Relaxed structures from a DFT study of Mo((CH3)3CNH2)N adsorbed on Mo/N-terminated β-Mo2N(001)

They can include metastable forms and reference structures, such as a clean host or a free molecule. Learned potentials proposed many of the starting structures, and made any amorphous part.

A slab (C4H11Mo73N38), relaxed in rev-vdW-DF2 with the first 72 atoms held:
126
Lattice="12.0037 0 0 -3.0009 9.0027 0 0 0 30" pbc="T T F"
Mo 1.511 1.5 6
Mo 7.512 1.5 6
Mo -1.49 4.501 6
Mo 4.511 4.501 6
Mo 1.51 7.502 6
Mo 7.512 7.502 6
N 0.01 0 6.094
N 6.012 0 6.094
N 3.011 3.001 6.094
N 9.013 3.001 6.094
N 0.01 6.002 6.094
N 6.012 6.002 6.094
Mo 4.511 1.5 6.189
Mo 10.513 1.5 6.189
Mo 1.511 4.501 6.189
Mo 7.512 4.501 6.189
Mo -1.49 7.502 6.189
Mo 4.511 7.502 6.189
Mo 3.011 0 7.997
Mo 9.013 0 7.997
Mo 0.01 3.001 7.997
Mo 6.012 3.001 7.997
Mo 3.011 6.002 7.997
Mo 9.013 6.002 7.997
N 1.511 1.5 8.091
N 7.512 1.5 8.091
N -1.49 4.501 8.091
N 4.511 4.501 8.091
N 1.51 7.502 8.091
N 7.512 7.502 8.091
Mo 0.01 0 8.185
Mo 6.012 0 8.185
Mo 3.011 3.001 8.185
Mo 9.013 3.001 8.185
Mo 0.01 6.002 8.185
Mo 6.012 6.002 8.185
Mo 4.511 1.5 9.993
Mo 10.513 1.5 9.993
Mo 1.511 4.501 9.993
Mo 7.512 4.501 9.993
Mo -1.49 7.502 9.993
Mo 4.511 7.502 9.993
N 3.011 0 10.088
N 9.013 0 10.088
N 0.01 3.001 10.088
N 6.012 3.001 10.088
N 3.011 6.002 10.088
N 9.013 6.002 10.088
Mo 1.511 1.5 10.182
Mo 7.512 1.5 10.182
Mo -1.49 4.501 10.182
Mo 4.511 4.501 10.182
Mo 1.51 7.502 10.182
Mo 7.512 7.502 10.182
Mo 0.01 0 11.99
Mo 6.012 0 11.99
Mo 3.011 3.001 11.99
Mo 9.013 3.001 11.99
Mo 0.01 6.002 11.99
Mo 6.012 6.002 11.99
N 4.511 1.5 12.084
N 10.513 1.5 12.084
N 1.511 4.501 12.084
N 7.512 4.501 12.084
N -1.49 7.502 12.084
N 4.511 7.502 12.084
Mo 3.011 0 12.178
Mo 9.013 0 12.178
Mo 0.01 3.001 12.178
Mo 6.012 3.001 12.178
Mo 3.011 6.002 12.178
Mo 9.013 6.002 12.178
N 6.027 0.006 14.043
N 0.004 6.016 14.05
N 6.034 5.97 14.045
Mo 1.486 1.576 14.142
N 3.003 3.004 14.065
N 9.021 2.994 14.066
Mo 4.515 4.478 14.109
Mo 1.503 7.54 14.143
N -3 9.001 14.056
Mo 4.554 1.509 14.233
Mo 7.474 1.531 14.177
Mo -1.502 4.524 14.16
Mo -1.566 7.421 14.217
Mo 4.527 7.452 14.225
Mo 7.508 7.493 14.16
Mo 10.541 1.515 14.261
Mo 1.51 4.496 14.254
Mo 7.558 4.525 14.257
Mo -0.003 3.006 16.003
Mo 0.027 5.965 16.044
Mo 2.999 6.045 15.973
Mo 6.053 6.047 16.042
Mo 9 5.994 15.998
Mo -2.969 8.987 16.048
Mo -0.09 8.973 15.986
Mo 6.033 8.998 15.988
Mo 3.117 2.885 16.137
Mo 5.887 2.944 16.13
Mo 9.038 2.998 16.061
Mo 3.23 8.968 16.098
N 4.497 4.625 16.179
N 1.431 1.544 16.317
N -1.501 4.527 16.345
N 1.498 7.511 16.268
N 7.54 7.517 16.347
N 7.606 1.536 16.352
Mo 4.466 0.697 17.706
N 4.512 2.527 17.672
H 0.802 7.569 19.172
H 2.073 1.082 19.444
N 1.235 8.433 19.529
H 2.179 8.166 19.841
H -1.461 8.421 19.769
C 2.039 0.293 20.212
H 4.228 1.96 20.461
C 0.443 8.943 20.705
H 1.429 0.651 21.054
C 4.163 1.181 21.236
H -0.116 6.945 21.381
H 5.185 0.935 21.568
C 0.381 7.846 21.772
H 3.617 1.591 22.097
H 1.391 7.566 22.111
H -0.187 8.193 22.648

A slab (C4H11Mo73N38), relaxed in rev-vdW-DF2 with the first 72 atoms held:
126
Lattice="12.0037 0 0 -3.0009 9.0027 0 0 0 30" pbc="T T F"
Mo 1.511 1.5 6
Mo 7.512 1.5 6
Mo -1.49 4.501 6
Mo 4.511 4.501 6
Mo 1.51 7.502 6
Mo 7.512 7.502 6
N 0.01 0 6.094
N 6.012 0 6.094
N 3.011 3.001 6.094
N 9.013 3.001 6.094
N 0.01 6.002 6.094
N 6.012 6.002 6.094
Mo 4.511 1.5 6.189
Mo 10.513 1.5 6.189
Mo 1.511 4.501 6.189
Mo 7.512 4.501 6.189
Mo -1.49 7.502 6.189
Mo 4.511 7.502 6.189
Mo 3.011 0 7.997
Mo 9.013 0 7.997
Mo 0.01 3.001 7.997
Mo 6.012 3.001 7.997
Mo 3.011 6.002 7.997
Mo 9.013 6.002 7.997
N 1.511 1.5 8.091
N 7.512 1.5 8.091
N -1.49 4.501 8.091
N 4.511 4.501 8.091
N 1.51 7.502 8.091
N 7.512 7.502 8.091
Mo 0.01 0 8.185
Mo 6.012 0 8.185
Mo 3.011 3.001 8.185
Mo 9.013 3.001 8.185
Mo 0.01 6.002 8.185
Mo 6.012 6.002 8.185
Mo 4.511 1.5 9.993
Mo 10.513 1.5 9.993
Mo 1.511 4.501 9.993
Mo 7.512 4.501 9.993
Mo -1.49 7.502 9.993
Mo 4.511 7.502 9.993
N 3.011 0 10.088
N 9.013 0 10.088
N 0.01 3.001 10.088
N 6.012 3.001 10.088
N 3.011 6.002 10.088
N 9.013 6.002 10.088
Mo 1.511 1.5 10.182
Mo 7.512 1.5 10.182
Mo -1.49 4.501 10.182
Mo 4.511 4.501 10.182
Mo 1.51 7.502 10.182
Mo 7.512 7.502 10.182
Mo 0.01 0 11.99
Mo 6.012 0 11.99
Mo 3.011 3.001 11.99
Mo 9.013 3.001 11.99
Mo 0.01 6.002 11.99
Mo 6.012 6.002 11.99
N 4.511 1.5 12.084
N 10.513 1.5 12.084
N 1.511 4.501 12.084
N 7.512 4.501 12.084
N -1.49 7.502 12.084
N 4.511 7.502 12.084
Mo 3.011 0 12.178
Mo 9.013 0 12.178
Mo 0.01 3.001 12.178
Mo 6.012 3.001 12.178
Mo 3.011 6.002 12.178
Mo 9.013 6.002 12.178
N -0.001 6.002 14.05
N 6.018 6.017 14.041
N 5.988 0.013 14.054
Mo 7.563 1.5 14.137
N 3.011 3.01 14.052
N 9.014 2.996 14.065
Mo -1.5 4.499 14.112
Mo 4.531 4.507 14.144
N -2.984 8.997 14.064
Mo 4.427 1.436 14.222
Mo 1.535 1.486 14.159
Mo 7.52 4.542 14.232
Mo 1.504 7.489 14.162
Mo 4.471 7.527 14.224
Mo 7.558 7.452 14.174
Mo 10.508 1.507 14.257
Mo 1.5 4.499 14.258
Mo -1.46 7.535 14.258
Mo 9.008 0.025 16
Mo 5.975 2.927 15.999
Mo 0.036 2.973 15.976
Mo 0.054 6.049 16.049
Mo 3.026 5.995 15.993
Mo 0.009 8.996 15.993
Mo 2.997 9.002 16.044
Mo 11.99 0.031 16.057
Mo 2.965 3.011 16.05
Mo 8.897 3.105 16.14
Mo 8.961 5.869 16.129
Mo 6 6.205 16.094
N -1.357 4.476 16.183
N 7.525 1.433 16.312
N 1.532 1.474 16.347
N 4.48 4.515 16.265
N 1.53 7.523 16.346
N 7.56 7.577 16.362
Mo 6.717 4.454 17.728
N 8.549 4.486 17.673
H 4.628 3.689 19.203
H 7.249 2.129 19.483
N 5.463 4.182 19.553
H 5.623 1.495 19.826
H 5.138 5.111 19.853
C 6.468 2.055 20.256
H 7.995 4.344 20.47
C 6.029 3.44 20.735
H 6.87 1.479 21.103
C 7.224 4.243 21.249
H 4.075 2.762 21.431
H 6.917 5.252 21.568
C 4.944 3.321 21.81
H 7.672 3.736 22.116
H 4.603 4.314 22.14
H 5.332 2.787 22.69

A slab (C4H11Mo73N38), relaxed in rev-vdW-DF2 with the first 72 atoms held:
126
Lattice="12.0037 0 0 -3.0009 9.0027 0 0 0 30" pbc="T T F"
Mo 1.511 1.5 6
Mo 7.512 1.5 6
Mo -1.49 4.501 6
Mo 4.511 4.501 6
Mo 1.51 7.502 6
Mo 7.512 7.502 6
N 0.01 0 6.094
N 6.012 0 6.094
N 3.011 3.001 6.094
N 9.013 3.001 6.094
N 0.01 6.002 6.094
N 6.012 6.002 6.094
Mo 4.511 1.5 6.189
Mo 10.513 1.5 6.189
Mo 1.511 4.501 6.189
Mo 7.512 4.501 6.189
Mo -1.49 7.502 6.189
Mo 4.511 7.502 6.189
Mo 3.011 0 7.997
Mo 9.013 0 7.997
Mo 0.01 3.001 7.997
Mo 6.012 3.001 7.997
Mo 3.011 6.002 7.997
Mo 9.013 6.002 7.997
N 1.511 1.5 8.091
N 7.512 1.5 8.091
N -1.49 4.501 8.091
N 4.511 4.501 8.091
N 1.51 7.502 8.091
N 7.512 7.502 8.091
Mo 0.01 0 8.185
Mo 6.012 0 8.185
Mo 3.011 3.001 8.185
Mo 9.013 3.001 8.185
Mo 0.01 6.002 8.185
Mo 6.012 6.002 8.185
Mo 4.511 1.5 9.993
Mo 10.513 1.5 9.993
Mo 1.511 4.501 9.993
Mo 7.512 4.501 9.993
Mo -1.49 7.502 9.993
Mo 4.511 7.502 9.993
N 3.011 0 10.088
N 9.013 0 10.088
N 0.01 3.001 10.088
N 6.012 3.001 10.088
N 3.011 6.002 10.088
N 9.013 6.002 10.088
Mo 1.511 1.5 10.182
Mo 7.512 1.5 10.182
Mo -1.49 4.501 10.182
Mo 4.511 4.501 10.182
Mo 1.51 7.502 10.182
Mo 7.512 7.502 10.182
Mo 0.01 0 11.99
Mo 6.012 0 11.99
Mo 3.011 3.001 11.99
Mo 9.013 3.001 11.99
Mo 0.01 6.002 11.99
Mo 6.012 6.002 11.99
N 4.511 1.5 12.084
N 10.513 1.5 12.084
N 1.511 4.501 12.084
N 7.512 4.501 12.084
N -1.49 7.502 12.084
N 4.511 7.502 12.084
Mo 3.011 0 12.178
Mo 9.013 0 12.178
Mo 0.01 3.001 12.178
Mo 6.012 3.001 12.178
Mo 3.011 6.002 12.178
Mo 9.013 6.002 12.178
N 6.022 -0.001 14.05
N 9.007 8.987 14.039
Mo 1.491 1.495 14.145
Mo 7.522 1.501 14.11
N 3.01 2.991 14.052
N 9.012 3.005 14.067
Mo 10.464 4.5 14.138
N 0.033 5.989 14.054
N 6.004 6.006 14.064
Mo 10.507 1.46 14.232
Mo 4.487 4.516 14.16
Mo 1.594 4.564 14.223
Mo -1.452 7.477 14.224
Mo 1.518 7.515 14.162
Mo 7.468 7.551 14.173
Mo 4.521 1.502 14.258
Mo 7.518 4.496 14.257
Mo 4.48 7.469 14.257
Mo 2.996 0.006 15.992
Mo 5.986 3.028 15.976
Mo 0.048 3.072 16.003
Mo 0.023 6.002 16.044
Mo 3.012 6.009 15.992
Mo 9.018 5.976 16
Mo 2.966 8.955 16.049
Mo 9.063 0.133 16.13
Mo 9.13 2.899 16.142
Mo 3.058 2.991 16.051
Mo 6.035 5.972 16.057
Mo 9.02 8.805 16.093
N 7.379 1.526 16.18
N 1.544 1.486 16.265
N 4.49 4.529 16.347
N -1.501 4.567 16.314
N 1.49 7.481 16.346
N 7.466 7.427 16.361
N 9.472 1.513 17.673
Mo 11.305 1.54 17.731
H 1.458 2.134 19.201
N 0.586 1.707 19.549
H -0.946 3.945 19.545
H 0.835 0.745 19.821
H 0.734 4.383 19.933
C -0.175 3.905 20.33
H 10.047 1.8 20.456
C 0.1 2.462 20.758
C 10.822 1.782 21.238
H -0.524 4.49 21.194
H 11.009 0.732 21.516
H 2.116 2.881 21.484
C 1.184 2.416 21.84
H 1.405 1.378 22.134
H 10.431 2.302 22.125
H 0.855 2.959 22.737

A slab (C4H11Mo73N38), relaxed in rev-vdW-DF2 with the first 72 atoms held:
126
Lattice="12.0037 0 0 -3.0009 9.0027 0 0 0 30" pbc="T T F"
Mo 1.511 1.5 6
Mo 7.512 1.5 6
Mo -1.49 4.501 6
Mo 4.511 4.501 6
Mo 1.51 7.502 6
Mo 7.512 7.502 6
N 0.01 0 6.094
N 6.012 0 6.094
N 3.011 3.001 6.094
N 9.013 3.001 6.094
N 0.01 6.002 6.094
N 6.012 6.002 6.094
Mo 4.511 1.5 6.189
Mo 10.513 1.5 6.189
Mo 1.511 4.501 6.189
Mo 7.512 4.501 6.189
Mo -1.49 7.502 6.189
Mo 4.511 7.502 6.189
Mo 3.011 0 7.997
Mo 9.013 0 7.997
Mo 0.01 3.001 7.997
Mo 6.012 3.001 7.997
Mo 3.011 6.002 7.997
Mo 9.013 6.002 7.997
N 1.511 1.5 8.091
N 7.512 1.5 8.091
N -1.49 4.501 8.091
N 4.511 4.501 8.091
N 1.51 7.502 8.091
N 7.512 7.502 8.091
Mo 0.01 0 8.185
Mo 6.012 0 8.185
Mo 3.011 3.001 8.185
Mo 9.013 3.001 8.185
Mo 0.01 6.002 8.185
Mo 6.012 6.002 8.185
Mo 4.511 1.5 9.993
Mo 10.513 1.5 9.993
Mo 1.511 4.501 9.993
Mo 7.512 4.501 9.993
Mo -1.49 7.502 9.993
Mo 4.511 7.502 9.993
N 3.011 0 10.088
N 9.013 0 10.088
N 0.01 3.001 10.088
N 6.012 3.001 10.088
N 3.011 6.002 10.088
N 9.013 6.002 10.088
Mo 1.511 1.5 10.182
Mo 7.512 1.5 10.182
Mo -1.49 4.501 10.182
Mo 4.511 4.501 10.182
Mo 1.51 7.502 10.182
Mo 7.512 7.502 10.182
Mo 0.01 0 11.99
Mo 6.012 0 11.99
Mo 3.011 3.001 11.99
Mo 9.013 3.001 11.99
Mo 0.01 6.002 11.99
Mo 6.012 6.002 11.99
N 4.511 1.5 12.084
N 10.513 1.5 12.084
N 1.511 4.501 12.084
N 7.512 4.501 12.084
N -1.49 7.502 12.084
N 4.511 7.502 12.084
Mo 3.011 0 12.178
Mo 9.013 0 12.178
Mo 0.01 3.001 12.178
Mo 6.012 3.001 12.178
Mo 3.011 6.002 12.178
Mo 9.013 6.002 12.178
N 3.017 3.017 14.041
N 9.002 3.001 14.05
N 0.011 0.01 14.052
Mo 1.531 1.506 14.144
Mo 7.503 1.498 14.112
N -0.013 6.015 14.054
N 6.019 5.997 14.065
Mo 1.561 7.502 14.136
N 3.012 8.998 14.065
Mo 4.518 1.541 14.232
Mo -1.497 4.488 14.162
Mo 1.471 4.526 14.223
Mo 4.558 4.451 14.175
Mo -1.575 7.438 14.222
Mo 7.537 7.488 14.159
Mo 10.503 1.498 14.258
Mo 7.543 4.535 14.258
Mo 4.506 7.509 14.257
Mo 0.026 2.994 15.993
Mo 9.057 3.048 16.049
Mo -0.004 6.001 16.044
Mo 3.006 6.027 16
Mo 9.012 5.994 15.993
Mo -0.027 8.927 16
Mo 6.038 8.975 15.976
Mo 11.968 0.01 16.05
Mo 5.897 0.105 16.14
Mo 5.961 2.869 16.129
Mo 2.999 3.206 16.093
Mo 5.988 6.033 16.057
N 7.646 1.476 16.184
N 1.481 1.515 16.265
N -1.47 4.522 16.346
N 1.523 7.436 16.312
N 7.534 7.476 16.347
N 4.56 4.576 16.363
Mo 3.716 1.456 17.726
N 5.548 1.486 17.673
H 1.63 0.711 19.221
H 1.246 8.144 19.495
N 2.47 1.202 19.56
H 2.153 2.136 19.853
H -0.38 7.52 19.854
C 0.47 8.08 20.274
H 5.01 1.362 20.458
C 3.041 0.468 20.744
H 0.875 7.51 21.123
C 4.244 1.271 21.243
H -1.912 8.809 21.461
H 3.943 2.284 21.555
C 1.965 0.364 21.829
H 4.695 0.769 22.111
H 1.63 1.362 22.152
H -0.644 8.839 22.71

A slab (C4H11Mo73N38), relaxed in rev-vdW-DF2 with the first 72 atoms held:
126
Lattice="12.0037 0 0 -3.0009 9.0027 0 0 0 30" pbc="T T F"
Mo 1.511 1.5 6
Mo 7.512 1.5 6
Mo -1.49 4.501 6
Mo 4.511 4.501 6
Mo 1.51 7.502 6
Mo 7.512 7.502 6
N 0.01 0 6.094
N 6.012 0 6.094
N 3.011 3.001 6.094
N 9.013 3.001 6.094
N 0.01 6.002 6.094
N 6.012 6.002 6.094
Mo 4.511 1.5 6.189
Mo 10.513 1.5 6.189
Mo 1.511 4.501 6.189
Mo 7.512 4.501 6.189
Mo -1.49 7.502 6.189
Mo 4.511 7.502 6.189
Mo 3.011 0 7.997
Mo 9.013 0 7.997
Mo 0.01 3.001 7.997
Mo 6.012 3.001 7.997
Mo 3.011 6.002 7.997
Mo 9.013 6.002 7.997
N 1.511 1.5 8.091
N 7.512 1.5 8.091
N -1.49 4.501 8.091
N 4.511 4.501 8.091
N 1.51 7.502 8.091
N 7.512 7.502 8.091
Mo 0.01 0 8.185
Mo 6.012 0 8.185
Mo 3.011 3.001 8.185
Mo 9.013 3.001 8.185
Mo 0.01 6.002 8.185
Mo 6.012 6.002 8.185
Mo 4.511 1.5 9.993
Mo 10.513 1.5 9.993
Mo 1.511 4.501 9.993
Mo 7.512 4.501 9.993
Mo -1.49 7.502 9.993
Mo 4.511 7.502 9.993
N 3.011 0 10.088
N 9.013 0 10.088
N 0.01 3.001 10.088
N 6.012 3.001 10.088
N 3.011 6.002 10.088
N 9.013 6.002 10.088
Mo 1.511 1.5 10.182
Mo 7.512 1.5 10.182
Mo -1.49 4.501 10.182
Mo 4.511 4.501 10.182
Mo 1.51 7.502 10.182
Mo 7.512 7.502 10.182
Mo 0.01 0 11.99
Mo 6.012 0 11.99
Mo 3.011 3.001 11.99
Mo 9.013 3.001 11.99
Mo 0.01 6.002 11.99
Mo 6.012 6.002 11.99
N 4.511 1.5 12.084
N 10.513 1.5 12.084
N 1.511 4.501 12.084
N 7.512 4.501 12.084
N -1.49 7.502 12.084
N 4.511 7.502 12.084
Mo 3.011 0 12.178
Mo 9.013 0 12.178
Mo 0.01 3.001 12.178
Mo 6.012 3.001 12.178
Mo 3.011 6.002 12.178
Mo 9.013 6.002 12.178
N 3.018 3.016 14.04
N 0.011 0.009 14.052
Mo 1.534 1.502 14.141
Mo 7.501 1.497 14.118
N 9.001 3 14.051
N -0.014 6.014 14.053
N 6.019 5.996 14.066
Mo 1.56 7.502 14.132
N 3.012 8.998 14.064
Mo 4.516 1.538 14.232
Mo 4.562 4.449 14.176
Mo -1.497 4.489 14.161
Mo 1.469 4.526 14.22
Mo -1.575 7.439 14.222
Mo 7.538 7.488 14.161
Mo 10.501 1.498 14.258
Mo 7.543 4.535 14.258
Mo 4.507 7.511 14.256
Mo 0.024 2.994 15.99
Mo -0.003 5.998 16.044
Mo 3.006 6.03 15.997
Mo 9.011 5.993 15.993
Mo -0.029 8.916 16.007
Mo 6.037 8.973 15.978
Mo 11.969 0.016 16.051
Mo 5.901 0.114 16.141
Mo 5.959 2.872 16.131
Mo 9.056 3.049 16.05
Mo 2.995 3.215 16.088
Mo 5.988 6.035 16.058
N 7.646 1.477 16.191
N 1.485 1.516 16.261
N -1.471 4.521 16.344
N 1.527 7.437 16.305
N 7.536 7.478 16.347
N 4.56 4.58 16.368
Mo 3.706 1.466 17.716
N 5.54 1.492 17.676
H 1.476 1.698 19.17
N 2.38 1.336 19.509
H 2.223 0.335 19.694
H 3.717 3.688 19.733
H 1.995 3.953 20.081
H 4.872 1.56 20.51
C 2.926 3.522 20.481
C 2.76 2.033 20.788
C 4.08 1.424 21.263
H 3.192 4.066 21.399
H 3.971 0.345 21.458
H 0.696 2.229 21.467
C 1.652 1.814 21.822
H 1.509 0.742 22.028
H 4.403 1.906 22.196
H 1.906 2.31 22.77
